Relaxed structures: Fm-3m SrCl2(110) on Pm-3m BaSnO3(110)

2 cells of SrCl2(110) on 3 of BaSnO3(110), with [001] along [1-11]; the film is strained by +2.6% and +2.6% in the plane and −2.5% along its normal. The learned potential PET-MAD placed the film on the substrate, for up to three pairs of terminations. DFT then relaxed up to 6 Å on each side of the interface, with the rest of the substrate held and the rest of the film rigid, and the same atoms of each slab alone.

The interface (21 Ba, 32 Cl, 63 O, 21 Sn and 16 Sr atoms), relaxed in r2SCAN+rVV10:
153
Lattice="4.1233 5.8312 0 -8.2465 5.8312 0 0 0 53.76" pbc="T T F"
O -6.184 4.471 7.452
O -2.061 4.47 7.452
O 2.063 4.471 7.452
Ba -4.122 5.684 8.46
Ba 0.001 5.684 8.46
Ba -4.122 11.515 8.46
O 0.001 2.621 8.604
O -4.122 8.452 8.604
O 0.001 8.452 8.604
Sn -2.06 2.974 8.701
Sn 2.063 2.974 8.701
Sn -2.06 8.805 8.701
O -6.185 7.136 9.899
O -2.061 7.136 9.899
O 2.062 7.136 9.899
O -2.065 4.23 10.272
O 2.058 4.23 10.272
O -2.065 10.061 10.272
O -0.001 0.017 11.531
Sn -6.185 5.826 11.535
O -4.124 5.848 11.531
Sn -2.062 5.826 11.535
O -0.001 5.848 11.531
Sn 2.061 5.826 11.535
Ba -0.002 2.889 11.582
Ba -4.126 8.72 11.582
Ba -0.003 8.72 11.582
O -2.062 1.458 13.004
O -6.185 4.373 13.004
O -2.062 4.373 13.004
O 2.062 4.373 13.004
O -6.185 7.289 13.004
O -2.062 7.289 13.004
Ba 0 0 14.462
O -4.123 2.916 14.462
Sn -2.062 2.916 14.462
O 0 2.916 14.462
Sn 2.062 2.916 14.462
Ba -4.123 5.831 14.462
Ba 0 5.831 14.462
O -4.123 8.747 14.462
Sn -2.062 8.747 14.462
O -2.062 1.458 15.919
O -6.185 4.373 15.919
O -2.062 4.373 15.919
O 2.062 4.373 15.919
O -6.185 7.289 15.919
O -2.062 7.289 15.919
O 0 0 17.377
Ba -4.123 2.916 17.377
Ba 0 2.916 17.377
Sn -6.185 5.831 17.377
O -4.123 5.831 17.377
Sn -2.062 5.831 17.377
O 0 5.831 17.377
Sn 2.062 5.831 17.377
Ba -4.123 8.747 17.377
O -2.062 1.458 18.835
O -6.185 4.373 18.835
O -2.062 4.373 18.835
O 2.062 4.373 18.835
O -6.185 7.289 18.835
O -2.062 7.289 18.835
Ba 0 0 20.293
O -4.123 2.916 20.293
Sn -2.062 2.916 20.293
O 0 2.916 20.293
Sn 2.062 2.916 20.293
Ba -4.123 5.831 20.293
Ba 0 5.831 20.293
O -4.123 8.747 20.293
Sn -2.062 8.747 20.293
O -2.062 1.458 21.751
O -6.185 4.373 21.751
O -2.062 4.373 21.751
O 2.062 4.373 21.751
O -6.185 7.289 21.751
O -2.062 7.289 21.751
O 0 0.051 23.184
Ba -4.118 2.915 23.221
Ba -0.02 2.913 23.173
Sn -6.186 5.815 23.217
O -4.13 5.826 23.211
Sn -2.068 5.826 23.236
O 0.009 5.836 23.227
Sn 2.068 5.847 23.194
Ba -4.108 8.705 23.168
O -2.027 4.284 24.543
O 2.162 4.326 24.552
O -2.183 10.104 24.557
O -6.164 7.171 24.781
O -2.057 7.185 24.821
O 2.037 7.225 24.759
O 0.037 2.777 25.981
Sn 2.066 2.951 26.004
O -0.009 8.745 25.982
Sn -2.046 2.966 26.122
Ba 0.046 5.781 26.139
Ba 4.082 5.835 26.127
Sn -2.078 8.785 26.122
O -4.159 8.309 26.328
Ba -4.126 5.64 26.385
O -1.925 4.513 27.332
O 2.265 4.238 27.448
O -2.427 10.254 27.4
Cl 2.005 7.259 28.168
Cl -1.65 7.472 28.369
Sr -4.272 9.014 28.811
Sr -1.345 4.801 29.587
Cl -4.199 5.72 29.618
Cl 0.701 2.772 29.852
Cl -0.013 6.695 31.58
Cl -3.898 9.886 31.565
Sr -0.613 1.193 31.912
Sr -4.986 4.166 31.941
Cl -2.125 3.683 32.11
Cl -6.049 6.784 32.27
Cl 0.318 2.721 34.262
Cl -3.805 5.637 34.262
Sr -0.725 5.615 34.261
Cl 2.352 5.597 34.262
Sr -4.848 8.531 34.261
Cl -1.771 8.513 34.262
Sr -0.725 1.242 36.662
Cl -1.771 4.139 36.663
Sr -4.848 4.157 36.662
Cl -5.895 7.055 36.663
Cl 0.318 7.095 36.663
Cl -3.805 10.01 36.663
Cl 0.318 2.721 39.063
Cl -3.805 5.637 39.063
Sr -0.725 5.615 39.063
Cl 2.352 5.597 39.064
Sr -4.848 8.531 39.063
Cl -1.771 8.513 39.064
Sr -0.725 1.242 41.464
Cl -1.771 4.139 41.465
Sr -4.848 4.157 41.464
Cl -5.895 7.055 41.465
Cl 0.318 7.095 41.464
Cl -3.805 10.01 41.464
Cl 0.338 2.75 43.818
Cl 2.331 5.572 43.821
Cl -3.786 5.665 43.818
Cl -1.792 8.487 43.821
Sr -0.725 5.617 43.98
Sr -4.849 8.533 43.98
Sr -0.73 1.247 46.006
Sr -4.854 4.163 46.006
Cl -1.815 4.083 46.312
Cl -5.938 6.999 46.312
Cl 0.361 7.16 46.315
Cl -3.762 10.075 46.315

The strained slab of Fm-3m SrCl2(110) alone (32 Cl and 16 Sr atoms), relaxed in r2SCAN+rVV10:
48
Lattice="4.1233 5.8312 0 -8.2465 5.8312 0 0 0 30.24" pbc="T T F"
Cl 0.355 2.769 6.669
Cl 2.303 5.524 6.67
Cl -3.768 5.685 6.669
Cl -1.82 8.44 6.67
Sr -0.734 5.605 6.975
Sr -4.858 8.521 6.975
Sr -0.729 1.229 9.002
Sr -4.853 4.144 9.002
Cl -1.796 4.099 9.162
Cl -5.919 7.014 9.162
Cl 0.334 7.109 9.164
Cl -3.789 10.024 9.164
Cl 0.314 2.705 11.518
Cl -3.809 5.621 11.518
Sr -0.729 5.599 11.517
Cl 2.348 5.582 11.518
Sr -4.853 8.515 11.517
Cl -1.775 8.497 11.518
Sr -0.73 1.226 13.918
Sr -4.853 4.141 13.918
Cl -1.776 4.124 13.919
Cl -5.899 7.039 13.919
Cl 0.314 7.079 13.919
Cl -3.809 9.994 13.919
Cl 0.314 2.705 16.32
Cl -3.809 5.621 16.32
Sr -0.729 5.599 16.319
Cl 2.348 5.582 16.32
Sr -4.853 8.515 16.319
Cl -1.775 8.497 16.32
Sr -0.73 1.226 18.72
Sr -4.853 4.141 18.72
Cl -1.776 4.124 18.721
Cl -5.899 7.039 18.721
Cl 0.314 7.079 18.72
Cl -3.809 9.994 18.72
Cl 0.333 2.734 21.074
Cl -3.79 5.65 21.074
Cl 2.327 5.556 21.077
Cl -1.796 8.472 21.077
Sr -0.73 5.601 21.236
Sr -4.853 8.517 21.236
Sr -0.734 1.231 23.262
Sr -4.858 4.147 23.262
Cl -1.819 4.067 23.569
Cl -5.942 6.983 23.569
Cl 0.357 7.144 23.571
Cl -3.767 10.06 23.571
